Relaxed point defects in SiC (P3m1)

Each is one defect in a periodic cell, named by the atoms that it adds and removes. Nearby atoms may have rearranged, and its site needn't be the most stable one. Unless it was free, the lattice is the bulk crystal's, which may come from another functional.

One interstitial Ni atom (C90NiSi90, charge +2), loosely relaxed in r2SCAN:
181
Lattice="9.2341 0 0 4.6171 7.997 0 0 0 25.182" pbc="T T T"
Si 7.689 2.661 0.008
Si 6.148 5.329 0.008
Si 9.234 5.332 0.008
Si 12.297 5.351 0.02
Si 10.783 7.971 0.024
Si 13.812 7.972 0.031
Si 4.683 2.702 0.067
Si 10.683 2.688 0.068
Si 7.671 7.905 0.071
C 6.162 -0.001 1.901
C 9.231 0 1.902
C 4.622 2.671 1.916
C 7.695 2.667 1.89
C 10.771 2.673 1.913
C 6.156 5.334 1.89
C 9.234 5.333 1.89
C 12.313 5.339 1.899
C 7.698 7.994 1.914
Si 3.082 1.782 2.537
Si 6.166 1.776 2.543
Si 9.226 1.777 2.543
Si 7.697 4.446 2.532
Si 4.618 4.455 2.543
Si 10.775 4.457 2.543
Si 6.15 7.104 2.545
Si 9.246 7.104 2.545
Si 12.313 7.11 2.55
C 3.083 1.783 4.419
C 6.163 1.782 4.424
C 9.238 1.783 4.424
C 7.701 4.449 4.418
C 4.622 4.451 4.424
C 10.779 4.451 4.424
C 6.161 7.114 4.425
C 9.241 7.113 4.425
C 12.317 7.114 4.429
Si 0.002 0.004 5.055
Si 3.081 0.004 5.052
Si 6.159 0.005 5.056
Si 1.542 2.67 5.051
Si 4.62 2.67 5.05
Si 7.697 2.671 5.052
Si 3.081 5.335 5.055
Si 6.16 5.334 5.052
Si 9.236 5.334 5.053
C 0.002 0.002 6.932
C 3.08 0.002 6.931
C 6.157 0.002 6.933
C 1.541 2.668 6.93
C 4.619 2.668 6.93
C 7.697 2.668 6.931
C 3.079 5.333 6.933
C 6.158 5.333 6.931
C 9.235 5.333 6.932
Si 1.54 0.89 7.564
Si 4.617 0.89 7.564
Si 7.695 0.89 7.564
Si 3.078 3.555 7.563
Si 6.156 3.555 7.563
Si 9.234 3.555 7.564
Si 4.617 6.221 7.564
Si 7.695 6.221 7.564
Si 10.773 6.221 7.565
C 1.536 0.887 9.452
C 4.614 0.887 9.452
C 7.692 0.887 9.452
C 3.075 3.552 9.452
C 6.153 3.552 9.452
C 9.231 3.552 9.452
C 4.614 6.218 9.452
C 7.692 6.218 9.452
C 10.769 6.218 9.453
Si 4.614 2.664 10.075
Si 7.692 2.664 10.076
Si 10.77 2.664 10.075
Si 6.153 5.33 10.076
Si 9.231 5.33 10.076
Si 12.309 5.33 10.076
Si 7.692 7.995 10.076
Si 10.77 7.995 10.076
Si 13.849 7.995 10.075
C 0.002 0.003 11.958
C 3.08 0.003 11.959
C 6.158 0.003 11.959
C 1.541 2.669 11.959
C 4.619 2.669 11.958
C 7.697 2.669 11.959
C 3.08 5.334 11.959
C 6.158 5.334 11.959
C 9.236 5.334 11.96
Si 3.079 1.779 12.59
Si 6.156 1.779 12.59
Si 9.235 1.779 12.59
Si 4.618 4.445 12.59
Si 7.696 4.445 12.591
Si 10.774 4.445 12.59
Si 6.157 7.111 12.59
Si 9.235 7.111 12.59
Si 12.313 7.111 12.589
C 3.083 1.784 14.48
C 6.161 1.784 14.48
C 9.24 1.784 14.48
C 4.622 4.45 14.48
C 7.7 4.45 14.481
C 10.779 4.45 14.48
C 6.162 7.115 14.48
C 9.239 7.115 14.481
C 12.318 7.115 14.478
Si 0.005 0.007 15.1
Si 3.083 0.007 15.102
Si 6.162 0.007 15.1
Si 1.544 2.673 15.102
Si 4.622 2.672 15.102
Si 7.701 2.672 15.102
Si 3.083 5.339 15.101
Si 6.161 5.338 15.102
Si 9.24 5.338 15.103
C 3.079 0.003 16.991
C 6.158 0.004 16.987
C 9.235 0.004 16.987
C 4.618 2.67 16.99
C 7.696 2.669 16.989
C 10.774 2.67 16.99
C 6.156 5.335 16.99
C 9.235 5.335 16.99
C 12.313 5.336 16.987
Si 1.537 0.89 17.606
Si 4.618 0.89 17.605
Si 7.694 0.89 17.606
Si 3.077 3.559 17.605
Si 6.155 3.556 17.607
Si 9.232 3.556 17.607
Si 4.615 6.223 17.606
Si 7.693 6.221 17.608
Si 10.773 6.223 17.606
C 1.533 0.887 19.501
C 4.616 0.886 19.499
C 7.692 0.886 19.497
C 3.074 3.559 19.497
C 6.154 3.555 19.498
C 9.228 3.555 19.499
C 4.612 6.221 19.498
C 7.691 6.217 19.5
C 10.771 6.221 19.497
Si 3.075 1.779 20.1
Si 6.156 1.778 20.113
Si 9.223 1.778 20.115
Si 4.617 4.445 20.113
Si 7.688 4.44 20.127
Si 10.761 4.444 20.114
Si 6.15 7.101 20.116
Si 9.228 7.1 20.114
Si 12.306 7.106 20.124
C 3.081 1.784 21.972
C 6.162 1.778 22.014
C 9.211 1.779 22.017
C 4.622 4.449 22.014
C 7.683 4.436 22.031
C 10.747 4.45 22.015
C 6.146 7.087 22.019
C 9.226 7.082 22.016
C 12.302 7.102 22.031
Si 1.461 0.843 22.608
Si 4.674 0.841 22.595
Si 3.066 3.629 22.593
Si 6.149 3.551 22.65
Si 9.223 3.553 22.649
Si 7.688 6.211 22.649
Si 7.685 0.88 22.653
Si 4.605 6.216 22.655
Si 10.767 6.217 22.656
Ni 3.056 1.757 23.993
C 7.687 0.889 24.548
C 3.085 3.635 24.544
C 6.17 3.563 24.545
C 9.217 3.562 24.544
C 4.612 6.213 24.549
C 7.692 6.202 24.544
C 10.768 6.216 24.55
C 1.456 0.843 24.574
C 4.693 0.856 24.552

One interstitial Ni atom (C90NiSi90, charge +4), loosely relaxed in r2SCAN:
181
Lattice="9.2341 0 0 4.6171 7.997 0 0 0 25.182" pbc="T T T"
C 4.657 2.688 1.84
C 7.648 2.694 1.84
C 6.157 5.276 1.84
C 0.011 0.007 1.896
C 6.165 0.003 1.883
C 10.77 2.693 1.868
C 3.086 5.34 1.883
C 9.233 5.332 1.881
C 7.712 7.985 1.873
Si 3.173 1.836 2.412
Si 9.137 1.861 2.429
Si 6.177 6.981 2.438
Si 6.157 1.775 2.5
Si 4.615 4.444 2.501
Si 7.703 4.448 2.507
Si 10.781 4.467 2.516
Si 9.257 7.103 2.519
Si 12.31 7.109 2.53
Ni 1.533 0.888 3.502
C 3.07 1.77 4.404
C 6.154 1.773 4.397
C 9.213 1.789 4.418
C 4.613 4.44 4.398
C 7.698 4.442 4.404
C 10.776 4.46 4.41
C 6.159 7.074 4.42
C 9.25 7.101 4.412
C 12.307 7.105 4.418
Si 4.636 2.678 5.051
Si 7.676 2.685 5.056
Si 10.764 2.745 5.105
Si 3.079 5.334 5.051
Si 6.162 5.301 5.056
Si 9.234 5.33 5.051
Si 7.756 7.946 5.103
Si 10.776 7.994 5.051
Si 13.799 7.962 5.099
C 6.157 0 6.927
C 4.609 2.658 6.919
C 7.693 2.661 6.925
C 10.772 2.668 6.949
C 3.08 5.328 6.927
C 6.154 5.325 6.926
C 9.233 5.328 6.928
C 4.618 7.993 6.948
C 7.698 7.99 6.948
Si 1.538 0.884 7.576
Si 4.624 0.883 7.577
Si 7.689 0.884 7.576
Si 3.08 3.559 7.579
Si 6.154 3.55 7.57
Si 9.226 3.558 7.579
Si 4.615 6.211 7.576
Si 7.696 6.207 7.58
Si 10.773 6.217 7.567
C 1.538 0.884 9.455
C 4.617 0.885 9.457
C 7.694 0.885 9.456
C 6.154 3.549 9.451
C 9.231 3.55 9.458
C 3.078 3.55 9.458
C 4.616 6.215 9.456
C 7.693 6.214 9.459
C 10.772 6.215 9.452
Si 1.54 2.662 10.083
Si 4.617 2.661 10.084
Si 7.695 2.661 10.083
Si 3.079 5.329 10.082
Si 6.156 5.327 10.083
Si 9.236 5.328 10.083
Si 4.619 7.994 10.083
Si 7.696 7.994 10.082
Si 10.775 7.993 10.082
C 0.005 0.001 11.964
C 3.084 0.001 11.963
C 6.161 0.001 11.964
C 1.545 2.667 11.964
C 4.623 2.667 11.964
C 7.699 2.667 11.965
C 3.083 5.332 11.964
C 6.161 5.331 11.964
C 9.239 5.333 11.964
Si 3.082 1.776 12.597
Si 6.16 1.776 12.598
Si 9.238 1.777 12.597
Si 4.621 4.443 12.597
Si 7.699 4.442 12.598
Si 10.777 4.443 12.597
Si 6.16 7.108 12.597
Si 9.238 7.108 12.597
Si 12.316 7.108 12.596
C 3.09 1.784 14.485
C 6.168 1.784 14.486
C 9.246 1.785 14.485
C 4.629 4.45 14.485
C 7.707 4.45 14.486
C 10.785 4.45 14.485
C 6.168 7.115 14.485
C 9.247 7.115 14.485
C 12.324 7.115 14.485
Si 0.016 0.011 15.115
Si 3.095 0.011 15.116
Si 6.173 0.011 15.116
Si 1.556 2.678 15.115
Si 4.634 2.677 15.116
Si 7.712 2.677 15.116
Si 3.095 5.343 15.116
Si 6.173 5.343 15.116
Si 9.251 5.343 15.116
C 0.003 0.001 16.996
C 3.08 0.001 16.996
C 6.159 0.001 16.997
C 1.542 2.666 16.996
C 4.62 2.667 16.997
C 7.698 2.666 16.997
C 3.081 5.332 16.997
C 6.158 5.332 16.997
C 9.237 5.332 16.997
Si 1.547 0.894 17.631
Si 4.624 0.894 17.63
Si 7.703 0.894 17.63
Si 3.085 3.56 17.63
Si 6.163 3.56 17.632
Si 9.242 3.56 17.63
Si 4.624 6.226 17.63
Si 7.703 6.226 17.629
Si 10.781 6.226 17.631
C 1.535 0.885 19.512
C 4.612 0.883 19.51
C 7.69 0.883 19.51
C 6.15 3.549 19.513
C 9.23 3.55 19.51
C 3.072 3.551 19.51
C 4.611 6.217 19.51
C 7.69 6.217 19.51
C 10.769 6.216 19.511
Si 3.077 1.777 20.143
Si 6.154 1.773 20.143
Si 9.231 1.776 20.143
Si 4.613 4.444 20.142
Si 7.694 4.443 20.14
Si 10.77 4.442 20.144
Si 6.154 7.107 20.143
Si 9.232 7.107 20.145
Si 12.309 7.107 20.146
C 3.072 1.772 22.034
C 6.149 1.767 22.034
C 9.227 1.771 22.034
C 4.608 4.439 22.034
C 7.687 4.437 22.03
C 10.764 4.437 22.035
C 6.148 7.102 22.034
C 9.226 7.1 22.035
C 12.304 7.102 22.038
Si 1.534 0.884 22.645
Si 4.611 0.879 22.649
Si 6.149 3.548 22.633
Si 9.227 3.55 22.647
Si 3.069 3.551 22.648
Si 7.689 6.214 22.648
Si 7.692 0.881 22.651
Si 4.61 6.218 22.652
Si 10.767 6.213 22.656
C 1.542 0.891 24.541
C 4.621 0.886 24.546
C 3.079 3.558 24.544
C 6.152 3.551 24.513
C 9.227 3.556 24.543
C 7.693 6.214 24.545
C 10.77 6.217 24.549
C 7.695 0.887 24.553
C 4.616 6.22 24.554
Si 0.012 0.008 25.147
Si 4.627 2.672 25.127
Si 7.682 2.675 25.128
Si 10.774 2.672 25.136
Si 6.158 5.315 25.129
Si 7.698 7.996 25.138
Si 9.236 5.333 25.164
Si 12.309 5.336 25.167
Si 10.775 7.991 25.167

One interstitial Ni atom (C90NiSi90), relaxed in r2SCAN:
181
Lattice="9.2341 0 0 4.6171 7.997 0 0 0 25.182" pbc="T T T"
Si 0 -0.001 0.003
Si 3.078 0 0.007
Si 6.155 0 0.006
Si 1.539 2.666 0.007
Si 4.617 2.665 0.005
Si 7.694 2.666 0.006
Si 3.078 5.33 0.006
Si 6.155 5.33 0.006
Si 9.234 5.331 0.01
C 0.001 0.001 1.891
C 3.08 0.001 1.893
C 6.157 0.001 1.893
C 1.54 2.667 1.893
C 4.618 2.667 1.892
C 7.696 2.667 1.892
C 3.079 5.333 1.892
C 6.158 5.332 1.892
C 9.236 5.333 1.895
Si 3.082 1.78 2.521
Si 6.16 1.78 2.521
Si 9.237 1.78 2.521
Si 4.621 4.446 2.521
Si 7.699 4.446 2.522
Si 10.777 4.446 2.522
Si 6.16 7.111 2.521
Si 9.238 7.112 2.523
Si 12.316 7.112 2.521
C 3.083 1.781 4.413
C 6.161 1.782 4.413
C 9.239 1.781 4.413
C 4.622 4.447 4.413
C 7.7 4.447 4.414
C 10.778 4.447 4.414
C 6.16 7.113 4.413
C 9.239 7.113 4.414
C 12.317 7.113 4.413
Si 0.002 0.002 5.035
Si 3.079 0.002 5.035
Si 6.158 0.002 5.035
Si 1.541 2.667 5.035
Si 4.619 2.668 5.035
Si 7.697 2.667 5.035
Si 3.08 5.333 5.035
Si 6.158 5.333 5.035
Si 9.236 5.333 5.035
C 0.001 0.001 6.921
C 3.079 0.002 6.921
C 6.157 0.002 6.921
C 1.54 2.667 6.92
C 4.619 2.667 6.92
C 7.696 2.667 6.92
C 3.079 5.332 6.92
C 6.157 5.333 6.92
C 9.236 5.333 6.921
Si 1.538 0.888 7.55
Si 4.616 0.888 7.55
Si 3.077 3.553 7.549
Si 6.155 3.553 7.549
Si 9.233 3.553 7.549
Si 4.616 6.219 7.549
Si 7.694 6.219 7.55
Si 10.772 6.219 7.549
Si 7.694 0.888 7.55
C 1.536 0.887 9.442
C 4.615 0.887 9.441
C 7.692 0.887 9.442
C 3.076 3.552 9.441
C 6.153 3.552 9.441
C 9.232 3.552 9.441
C 4.614 6.218 9.441
C 7.692 6.218 9.442
C 10.771 6.218 9.442
Si 0 0.001 10.064
Si 3.079 0.002 10.063
Si 6.156 0.001 10.063
Si 1.54 2.666 10.062
Si 4.617 2.666 10.064
Si 7.695 2.667 10.063
Si 3.079 5.331 10.063
Si 6.156 5.331 10.063
Si 9.234 5.332 10.062
C 0.001 0.001 11.949
C 3.081 0.002 11.948
C 6.156 0.002 11.949
C 1.542 2.668 11.948
C 7.695 2.668 11.948
C 3.079 5.331 11.948
C 6.157 5.332 11.948
C 9.236 5.333 11.947
C 4.618 2.667 11.952
Si 3.082 1.781 12.581
Si 6.16 1.781 12.581
Si 9.238 1.785 12.573
Si 4.621 4.447 12.58
Si 7.7 4.448 12.577
Si 10.776 4.447 12.577
Si 6.163 7.111 12.575
Si 9.238 7.111 12.578
Si 12.313 7.11 12.574
C 3.084 1.783 14.479
C 6.162 1.783 14.478
C 9.241 1.789 14.461
C 4.623 4.449 14.477
C 10.778 4.45 14.47
C 7.704 4.45 14.469
C 6.168 7.112 14.463
C 9.241 7.112 14.471
C 12.313 7.111 14.462
Si 0.004 0.004 15.065
Si 3.085 -0.001 15.093
Si 6.158 0 15.093
Si 4.621 2.669 15.106
Si 7.701 2.674 15.092
Si 10.774 2.674 15.092
Si 6.165 5.335 15.092
Si 9.238 5.335 15.101
Si 12.311 5.335 15.092
C 0.002 0.002 16.885
C 4.619 2.668 16.999
C 7.695 2.686 16.983
C 10.777 2.684 16.985
C 6.172 5.323 16.983
C 9.238 5.334 16.995
C 12.302 5.323 16.984
C 7.711 7.992 16.986
C 10.761 7.994 16.985
Si 1.587 0.917 17.572
Si 4.616 0.888 17.629
Si 7.645 0.92 17.573
Si 3.078 3.554 17.63
Si 6.155 3.554 17.629
Si 9.233 3.555 17.623
Si 4.618 6.161 17.572
Si 7.695 6.219 17.623
Si 10.775 6.221 17.622
Ni 13.847 7.992 18.863
C 4.614 0.888 19.52
C 3.077 3.55 19.52
C 6.152 3.55 19.52
C 9.232 3.569 19.513
C 7.707 6.21 19.513
C 10.762 6.212 19.512
C 1.604 0.928 19.559
C 7.626 0.939 19.552
C 4.624 6.132 19.552
Si 7.687 4.437 20.149
Si 10.772 4.437 20.149
Si 9.231 7.108 20.149
Si 3.086 1.78 20.159
Si 6.135 1.781 20.159
Si 9.229 1.834 20.195
Si 4.612 4.419 20.159
Si 6.203 7.073 20.195
Si 12.261 7.077 20.193
C 7.687 4.436 22.047
C 10.766 4.436 22.048
C 9.227 7.102 22.048
C 3.077 1.774 22.054
C 6.142 1.773 22.054
C 9.227 1.775 22.067
C 4.609 4.428 22.055
C 6.152 7.1 22.068
C 12.302 7.101 22.067
Si 1.541 0.888 22.675
Si 4.612 0.887 22.678
Si 7.684 0.889 22.676
Si 3.075 3.548 22.678
Si 6.15 3.548 22.676
Si 9.229 3.555 22.682
Si 4.613 6.208 22.675
Si 7.695 6.213 22.682
Si 10.764 6.213 22.681
C 1.538 0.887 24.563
C 4.614 0.885 24.565
C 7.691 0.887 24.564
C 3.074 3.552 24.565
C 6.154 3.552 24.563
C 9.231 3.554 24.566
C 4.614 6.215 24.563
C 7.694 6.215 24.566
C 10.769 6.216 24.566

One interstitial Ni atom (C90NiSi90, charge +1, atomic moments summing to 0.8 μB), relaxed in r2SCAN:
181
Lattice="9.2341 0 0 4.6171 7.997 0 0 0 25.182" pbc="T T T"
Si 3.078 -0.001 0.013
Si 6.155 0 0.014
Si 1.539 2.666 0.013
Si 4.616 2.665 0.011
Si 7.693 2.665 0.013
Si 3.077 5.33 0.014
Si 6.155 5.33 0.013
Si 9.234 5.331 0.019
Si 13.849 7.996 0.01
C 0 0.001 1.89
C 3.078 0.001 1.892
C 6.157 0.001 1.893
C 1.539 2.667 1.892
C 4.617 2.667 1.891
C 7.696 2.667 1.892
C 3.078 5.332 1.892
C 6.157 5.332 1.892
C 9.235 5.332 1.896
Si 3.081 1.78 2.524
Si 6.159 1.78 2.524
Si 9.237 1.78 2.525
Si 4.62 4.446 2.524
Si 7.698 4.446 2.526
Si 10.776 4.445 2.526
Si 6.158 7.111 2.525
Si 9.237 7.112 2.526
Si 12.315 7.111 2.525
C 3.082 1.781 4.413
C 6.16 1.781 4.412
C 9.238 1.781 4.413
C 4.621 4.447 4.412
C 7.699 4.447 4.414
C 10.777 4.447 4.414
C 6.16 7.113 4.413
C 9.238 7.113 4.414
C 12.316 7.113 4.413
Si 0.001 0.002 5.036
Si 3.079 0.002 5.036
Si 6.157 0.002 5.036
Si 1.54 2.667 5.036
Si 4.618 2.667 5.036
Si 7.696 2.667 5.036
Si 3.079 5.333 5.036
Si 6.157 5.333 5.036
Si 9.235 5.333 5.037
C 0.001 0.001 6.921
C 3.079 0.001 6.921
C 6.157 0.001 6.921
C 1.54 2.667 6.921
C 4.618 2.667 6.92
C 7.696 2.667 6.921
C 3.079 5.332 6.921
C 6.157 5.333 6.921
C 9.235 5.333 6.921
Si 1.538 0.888 7.549
Si 4.616 0.888 7.549
Si 7.694 0.888 7.549
Si 3.077 3.553 7.549
Si 6.154 3.553 7.548
Si 9.233 3.553 7.549
Si 4.616 6.219 7.549
Si 7.694 6.219 7.549
Si 10.772 6.219 7.549
C 1.537 0.887 9.442
C 4.615 0.887 9.442
C 7.693 0.887 9.442
C 3.076 3.552 9.442
C 6.154 3.552 9.442
C 9.232 3.552 9.442
C 4.615 6.218 9.443
C 7.692 6.218 9.443
C 10.771 6.218 9.443
Si 0.001 0.001 10.06
Si 3.079 0.001 10.06
Si 6.157 0.001 10.06
Si 1.54 2.666 10.06
Si 4.618 2.666 10.061
Si 7.695 2.666 10.06
Si 3.079 5.331 10.06
Si 6.156 5.332 10.06
Si 9.235 5.332 10.058
C 9.236 5.332 11.947
C 0.001 0.001 11.951
C 3.08 0.002 11.95
C 6.156 0.002 11.951
C 1.541 2.667 11.95
C 4.619 2.667 11.953
C 7.696 2.667 11.95
C 3.079 5.331 11.951
C 6.158 5.332 11.95
Si 3.083 1.781 12.575
Si 6.16 1.781 12.575
Si 9.238 1.783 12.569
Si 4.621 4.446 12.575
Si 7.701 4.447 12.57
Si 10.775 4.447 12.571
Si 6.162 7.11 12.569
Si 9.238 7.11 12.571
Si 12.314 7.11 12.569
C 3.085 1.782 14.478
C 6.162 1.782 14.478
C 9.24 1.786 14.468
C 4.623 4.447 14.477
C 7.705 4.45 14.469
C 10.775 4.448 14.469
C 6.166 7.111 14.468
C 9.239 7.11 14.47
C 12.312 7.109 14.468
Si 0.002 0.001 15.057
Si 3.085 0 15.08
Si 6.153 0 15.08
Si 4.621 2.669 15.096
Si 7.699 2.674 15.08
Si 10.776 2.673 15.08
Si 6.165 5.331 15.08
Si 9.238 5.334 15.092
Si 12.31 5.33 15.081
C 13.828 7.974 16.912
C 4.619 2.668 16.997
C 7.695 2.689 16.978
C 10.773 2.682 16.98
C 6.176 5.319 16.979
C 9.237 5.334 16.994
C 12.297 5.317 16.978
C 7.709 7.989 16.98
C 10.755 7.991 16.978
Si 1.611 0.931 17.571
Si 4.616 0.891 17.619
Si 7.623 0.934 17.557
Si 3.079 3.552 17.62
Si 6.155 3.553 17.621
Si 9.232 3.557 17.615
Si 4.62 6.135 17.555
Si 7.696 6.216 17.616
Si 10.771 6.218 17.616
Ni 0.023 0.027 18.889
C 4.617 0.885 19.514
C 7.622 0.914 19.525
C 3.076 3.555 19.514
C 6.155 3.554 19.515
C 9.232 3.568 19.51
C 4.608 6.146 19.518
C 7.707 6.21 19.51
C 10.757 6.209 19.511
C 1.608 0.924 19.55
Si 3.103 1.794 20.176
Si 6.14 1.794 20.168
Si 9.243 1.858 20.215
Si 4.621 4.422 20.164
Si 7.689 4.439 20.157
Si 10.772 4.441 20.157
Si 6.228 7.076 20.212
Si 9.233 7.106 20.157
Si 12.248 7.071 20.209
C 7.688 4.437 22.048
C 10.767 4.437 22.048
C 9.228 7.103 22.049
C 3.077 1.775 22.055
C 6.144 1.775 22.052
C 9.225 1.779 22.067
C 4.611 4.431 22.05
C 6.154 7.097 22.068
C 12.303 7.101 22.07
Si 1.54 0.887 22.685
Si 4.614 0.884 22.687
Si 7.683 0.887 22.686
Si 3.074 3.553 22.687
Si 6.151 3.551 22.686
Si 9.229 3.561 22.693
Si 4.612 6.207 22.687
Si 7.699 6.211 22.693
Si 10.762 6.212 22.692
C 1.536 0.886 24.562
C 4.614 0.885 24.564
C 7.69 0.887 24.563
C 3.074 3.552 24.564
C 6.153 3.552 24.564
C 9.23 3.554 24.568
C 4.614 6.216 24.563
C 7.694 6.216 24.568
C 10.768 6.216 24.567
